Relaxed structures: Pm-3m VTc(110) on Imma Zn2SnO4(010) [spinel (110)]

4 cells of VTc(110) on 1 of Zn2SnO4(010), with [001] along [100]; the film is strained by +1.9% and −0.4% in the plane and −0.8% along its normal. The learned potential PET-MAD placed the film on the substrate, for up to three pairs of terminations. DFT then relaxed up to 6 Å on each side of the interface, with the rest of the substrate held and the rest of the film rigid, and the same atoms of each slab alone.

The interface (64 O, 16 Sn, 24 Tc, 24 V and 32 Zn atoms), relaxed in r2SCAN+rVV10:
160
Lattice="5.9844 0 0 0 8.6596 0 0 0 50.4" pbc="T T F"
O 1.538 4.571 7.342
O 4.448 4.571 7.34
O 1.453 8.418 7.341
O 4.529 8.416 7.342
Zn 1.496 6.496 7.579
Zn 4.489 6.494 7.577
Zn 2.992 0.754 7.772
Zn 0.001 3.574 7.772
Sn 0 0.033 8.732
Sn 2.994 4.294 8.732
O 5.983 2.065 8.918
O 2.991 2.263 8.918
O 2.993 6.356 8.891
O 0.001 6.633 8.891
O 1.391 0.06 10.379
O 4.593 0.06 10.378
Zn 1.496 2.165 10.432
Zn 4.488 2.165 10.432
O 1.601 4.268 10.379
O 4.385 4.269 10.38
Zn 0 5.482 10.466
Zn 2.993 7.506 10.465
Sn 0 0 11.938
O 5.983 2.042 11.858
O 2.991 2.287 11.859
Sn 2.992 4.33 11.938
O 2.992 6.368 12.044
O 0 6.622 12.044
Zn 2.992 1.222 13.497
Zn 0 3.108 13.497
O 1.593 4.335 13.497
O 4.391 4.335 13.497
Zn 1.496 6.495 13.497
Zn 4.488 6.495 13.497
O 1.399 8.654 13.497
O 4.585 8.654 13.497
O 2.992 6.368 14.951
O 0 6.622 14.951
Sn 0 0 15.056
Sn 2.992 4.33 15.056
O 0 2.038 15.162
O 2.992 2.292 15.162
O 1.399 0.006 16.615
O 4.585 0.006 16.615
Zn 1.496 2.165 16.615
Zn 4.488 2.165 16.615
O 1.593 4.324 16.615
O 4.391 4.324 16.615
Zn 0 5.552 16.615
Zn 2.992 7.438 16.615
O 0 2.038 18.069
O 2.992 2.292 18.069
Sn 0 0 18.174
Sn 2.992 4.33 18.174
O 2.992 6.368 18.28
O 0 6.622 18.28
Zn 2.992 1.222 19.733
Zn 0 3.108 19.733
O 1.593 4.335 19.733
O 4.391 4.335 19.733
Zn 1.496 6.495 19.733
Zn 4.488 6.495 19.733
O 1.399 8.654 19.733
O 4.585 8.654 19.733
O 2.992 6.368 21.187
O 0 6.622 21.187
Sn 0 0 21.292
Sn 2.992 4.33 21.292
O 0 2.038 21.398
O 2.992 2.292 21.398
O 1.399 0.006 22.851
O 4.585 0.006 22.851
Zn 1.496 2.165 22.851
Zn 4.488 2.165 22.851
O 1.593 4.324 22.851
O 4.391 4.324 22.851
Zn 0 5.552 22.851
Zn 2.992 7.438 22.851
O 0 2.038 24.305
O 2.992 2.292 24.305
Sn 0 0 24.41
Sn 2.992 4.33 24.41
O 2.992 6.368 24.516
O 0 6.622 24.516
O 1.399 0.001 25.965
O 4.586 0.001 25.966
Zn 2.992 1.229 25.968
Zn 0 3.101 25.968
O 1.594 4.329 25.966
O 4.391 4.329 25.965
Zn 1.497 6.495 25.962
Zn 4.489 6.494 25.962
O 2.993 6.359 27.399
O 0.001 6.63 27.399
Sn 0.001 0.023 27.515
Sn 2.993 4.307 27.515
O 5.984 2.063 27.647
O 2.992 2.267 27.647
Zn 0.003 5.419 28.949
Zn 2.995 7.569 28.95
O 1.36 0.023 29.073
O 4.631 0.021 29.079
Zn 1.493 2.168 29.121
Zn 4.485 2.161 29.121
O 1.64 4.308 29.08
O 4.352 4.306 29.073
O 2.987 2.162 30.553
O 5.979 2.167 30.554
O 5.977 6.342 30.646
O 2.985 6.647 30.648
Sn 3.002 4.51 30.674
Sn 0.009 8.479 30.674
V 2.98 2.022 32.384
V 5.972 2.304 32.384
V 5.969 6.257 32.47
V 2.976 6.728 32.472
Tc 1.496 0.038 32.905
Tc 4.473 0.037 32.902
Tc 1.481 4.291 32.902
Tc 4.488 4.289 32.905
Tc 1.486 2.164 34.835
Tc 4.479 2.164 34.836
V 2.981 4.329 34.797
Tc 1.485 6.494 34.815
Tc 4.477 6.493 34.815
V 5.973 8.658 34.797
V 2.985 0.012 34.872
V 5.977 4.315 34.872
V 5.977 2.146 36.886
V 2.985 2.182 36.886
Tc 1.49 4.333 36.938
Tc 4.479 4.333 36.938
V 2.985 6.483 36.883
V 5.977 6.505 36.883
Tc 1.487 8.655 36.938
Tc 4.482 8.654 36.938
Tc 1.489 2.164 39.022
Tc 4.481 2.164 39.022
V 2.984 4.329 39.018
V 5.976 4.329 39.018
Tc 1.489 6.494 39.022
Tc 4.481 6.494 39.022
V 2.984 8.659 39.018
V 5.976 8.659 39.018
V 2.987 2.162 41.129
V 5.98 2.162 41.129
Tc 1.49 4.327 41.102
Tc 4.482 4.327 41.102
V 2.987 6.492 41.129
V 5.98 6.492 41.129
Tc 1.49 8.656 41.102
Tc 4.482 8.656 41.102
Tc 1.496 2.161 43.106
Tc 4.488 2.161 43.106
V 2.991 4.327 43.131
V 5.984 4.327 43.131
Tc 1.496 6.491 43.106
Tc 4.488 6.491 43.106
V 2.991 8.656 43.131
V 5.984 8.656 43.131

The strained slab of Pm-3m VTc(110) alone (24 Tc and 24 V atoms), relaxed in r2SCAN+rVV10:
48
Lattice="5.9844 0 0 0 8.6596 0 0 0 24" pbc="T T F"
Tc 1.487 0 6.818
Tc 4.479 0 6.818
V 2.983 2.165 6.829
V 5.975 2.165 6.829
Tc 1.487 4.33 6.818
Tc 4.479 4.33 6.818
V 2.983 6.495 6.828
V 5.975 6.495 6.828
V 2.982 0 8.816
V 5.975 0 8.816
Tc 1.486 2.165 8.829
Tc 4.479 2.165 8.829
V 2.982 4.33 8.816
V 5.974 4.33 8.816
Tc 1.486 6.495 8.829
Tc 4.479 6.495 8.829
Tc 1.486 0.001 10.931
Tc 4.478 0.001 10.931
V 2.982 2.165 10.944
V 5.975 2.165 10.944
Tc 1.486 4.33 10.931
Tc 4.479 4.33 10.931
V 2.982 6.495 10.944
V 5.975 6.495 10.944
V 2.982 0.001 13.036
V 5.974 0.001 13.036
Tc 1.487 2.165 13.04
Tc 4.479 2.165 13.04
V 2.982 4.33 13.036
V 5.974 4.33 13.036
Tc 1.487 6.495 13.04
Tc 4.479 6.495 13.04
V 2.985 2.164 15.147
V 5.977 2.164 15.147
Tc 1.487 4.328 15.12
Tc 4.48 4.328 15.12
V 2.985 6.494 15.147
V 5.977 6.494 15.147
Tc 1.487 8.658 15.12
Tc 4.48 8.658 15.12
Tc 1.493 2.163 17.125
Tc 4.485 2.163 17.125
V 2.989 4.328 17.15
V 5.981 4.328 17.15
Tc 1.493 6.493 17.125
Tc 4.485 6.493 17.125
V 2.989 8.658 17.15
V 5.981 8.658 17.15

The interface (64 O, 16 Sn, 24 Tc, 24 V and 32 Zn atoms), relaxed in r2SCAN+rVV10:
160
Lattice="5.9844 0 0 0 8.6596 0 0 0 50.4" pbc="T T F"
O 0.005 2.157 7.27
O 2.995 2.173 7.265
O 2.994 6.004 7.36
O 0.005 6.984 7.363
Sn 0.003 0.271 7.507
Sn 2.993 4.059 7.506
Zn 1.502 6.497 8.746
Zn 4.493 6.492 8.744
O 1.439 0.024 8.983
O 4.549 0.022 8.98
Zn 2.995 1.258 8.998
Zn 0.001 3.07 9.002
O 1.557 4.306 8.981
O 4.429 4.306 8.982
O 2.991 6.412 10.298
O 5.983 6.577 10.298
Sn 2.993 4.396 10.522
Sn 0 8.593 10.521
O 0 1.984 10.637
O 2.993 2.345 10.634
Zn 0.001 5.582 12.021
Zn 2.993 7.408 12.022
Zn 1.499 2.163 12.052
Zn 4.491 2.166 12.053
O 1.59 4.351 12.062
O 4.395 4.352 12.063
O 1.402 8.638 12.062
O 4.583 8.639 12.062
O 0 2.038 13.505
O 2.992 2.292 13.505
Sn 0 0 13.61
Sn 2.992 4.33 13.61
O 2.992 6.368 13.716
O 0 6.622 13.716
Zn 2.992 1.222 15.169
Zn 0 3.108 15.169
O 1.593 4.335 15.169
O 4.391 4.335 15.169
Zn 1.496 6.495 15.169
Zn 4.488 6.495 15.169
O 1.399 8.654 15.169
O 4.585 8.654 15.169
O 2.992 6.368 16.623
O 0 6.622 16.623
Sn 0 0 16.728
Sn 2.992 4.33 16.728
O 0 2.038 16.834
O 2.992 2.292 16.834
O 1.399 0.006 18.287
O 4.585 0.006 18.287
Zn 1.496 2.165 18.287
Zn 4.488 2.165 18.287
O 1.593 4.324 18.287
O 4.391 4.324 18.287
Zn 0 5.552 18.287
Zn 2.992 7.438 18.287
O 0 2.038 19.741
O 2.992 2.292 19.741
Sn 0 0 19.846
Sn 2.992 4.33 19.846
O 2.992 6.368 19.952
O 0 6.622 19.952
Zn 2.992 1.222 21.405
Zn 0 3.108 21.405
O 1.593 4.335 21.405
O 4.391 4.335 21.405
Zn 1.496 6.495 21.405
Zn 4.488 6.495 21.405
O 1.399 8.654 21.405
O 4.585 8.654 21.405
O 2.992 6.368 22.858
O 0 6.622 22.858
Sn 0 0 22.964
Sn 2.992 4.33 22.964
O 0 2.038 23.07
O 2.992 2.292 23.07
O 1.399 0.006 24.523
O 4.585 0.006 24.523
Zn 1.496 2.165 24.523
Zn 4.488 2.165 24.523
O 1.593 4.324 24.523
O 4.391 4.324 24.523
Zn 0 5.552 24.523
Zn 2.992 7.438 24.523
O 0 2.047 25.976
O 2.992 2.283 25.976
Sn 0 0.016 26.081
Sn 2.992 4.314 26.081
O 2.992 6.355 26.164
O 0 6.635 26.164
O 1.39 0.002 27.64
O 4.593 0.003 27.64
Zn 2.992 1.202 27.626
Zn 0 3.128 27.626
O 1.601 4.328 27.639
O 4.383 4.328 27.64
Zn 1.496 6.495 27.577
Zn 4.488 6.495 27.577
O 2.992 6.354 29.006
O 5.984 6.636 29.006
Sn 2.991 4.337 29.223
Sn 5.984 8.652 29.223
O 0 2.044 29.307
O 2.993 2.287 29.307
Zn 5.984 5.569 30.582
Zn 2.991 7.42 30.582
O 1.455 0.031 30.654
O 4.528 0.031 30.654
Zn 1.497 2.164 30.681
Zn 4.489 2.166 30.68
O 1.536 4.299 30.654
O 4.447 4.3 30.654
V 1.512 4.368 32.598
V 4.467 4.367 32.599
V 1.475 8.62 32.599
V 4.505 8.621 32.598
Tc 2.995 2.144 32.931
Tc 0.003 2.185 32.931
Tc 2.995 6.44 32.955
Tc 0.003 6.549 32.956
Tc 0 0.024 34.897
V 1.496 2.165 34.878
V 4.489 2.164 34.878
Tc 0 4.332 34.895
Tc 2.992 4.305 34.896
V 1.497 6.494 34.882
V 4.489 6.494 34.882
Tc 2.992 8.656 34.894
V 1.499 -0.001 36.95
V 4.489 -0.001 36.95
Tc 0.001 2.169 36.998
Tc 2.993 2.16 36.998
V 1.496 4.33 36.95
V 4.491 4.33 36.95
Tc 0.001 6.497 37.002
Tc 2.993 6.491 37.002
Tc 0.002 0 39.086
Tc 2.994 0 39.086
V 1.497 2.165 39.082
V 4.489 2.165 39.082
Tc 0.002 4.329 39.086
Tc 2.994 4.329 39.086
V 1.497 6.494 39.082
V 4.489 6.494 39.082
Tc 0.003 2.162 41.166
Tc 2.995 2.162 41.166
V 1.5 4.328 41.193
V 4.492 4.328 41.193
Tc 0.003 6.492 41.166
Tc 2.995 6.492 41.166
V 1.5 8.658 41.193
V 4.492 8.658 41.193
V 1.504 2.162 43.196
V 4.496 2.162 43.196
Tc 0.008 4.327 43.171
Tc 3.001 4.327 43.171
V 1.504 6.492 43.196
V 4.496 6.492 43.196
Tc 0.008 8.657 43.171
Tc 3.001 8.657 43.171
